Crystal record: LaYSn2Sb2O12 (P31m)

LaYSn2Sb2O12 was modelled from LaSnSbO6 (P312; itself a constructed crystal) by rearranging the Sn and Sb atoms into a pattern of space group P-31m, then replacing 50% of the La by Y in an ordered pattern.

How was it computed?
VASP relaxed the cell in r2SCAN, with PBE PAW potentials (O, Y_sv, Sn_d, Sb, La), a 520 eV cutoff, Gaussian smearing of 0.02 eV. That geometry also served for the hybrid HSE06 (VASP).

Computing times, on virtual CPUs of a shared AMD EPYC server
Method | k-points | One run
r2SCAN (VASP) | 5×5×2 | 4 min on 4 CPUs
mBJ (VASP) | 5×5×2 | 19 min on 1 CPU
B1WC (VASP) | 3×3×1 | 6 min on 8 CPUs
HSE06 (VASP) | 3×3×1 | 7.5 min on 8 CPUs
One run is the wall time to compute the 18-atom cell from scratch, at fixed geometry with those k-points, plus any analysis of its bands, orbitals and charges, which differs between methods.

Spin-orbit coupling is left out of the properties listed below, though the crystal holds Sb.

Where are the atoms?
The crystal is trigonal (P31m). Its primitive cell in POSCAR format:
LaYSn2Sb2O12
1.0
5.3217 0 0
-2.6609 4.6087 0
0 0 10.1807
O Sn Sb Y La
12 2 2 1 1
Direct
0.3547 0.0102 0.1295
0.3814 0.0102 0.6524
0.0051 0.3598 0.1295
0.0051 0.3865 0.6524
0.6556 0.6606 0.1295
0.6288 0.6339 0.6524
0.0051 0.6452 0.355
0.0051 0.6488 0.8645
0.6401 0.0102 0.355
0.6437 0.0102 0.8645
0.3701 0.3752 0.355
0.3665 0.3716 0.8645
0.3384 0.6769 0.2402
0.6718 0.3435 0.2402
0.3384 0.6769 0.7596
0.6718 0.3435 0.7596
0.0051 0.0102 0.017
0.0051 0.0102 0.479

What does the calculation predict?
Method | Band gap (eV) | Formation energy (eV/atom) | Volume per atom (Å³) | Harmonic-mean electron mass (m_e)
r2SCAN | 2.58 | −2.372 | 13.87 | 0.534
HSE06 | 3.58 | n/a | n/a | n/a

In r2SCAN the gap is indirect; the valence edge is mainly O p; the conduction edge is mainly O p, Sb s and O s. mBJ in the program VASP disagrees on the harmonic-mean electron mass, giving 0.807 m_e. mTASK in the program VASP has no result, as it failed a test of convergence.

What is known of its stability?
At 0 K, the machine-learned potential SevenNet-0 finds no imaginary vibration in a supercell of 72 atoms.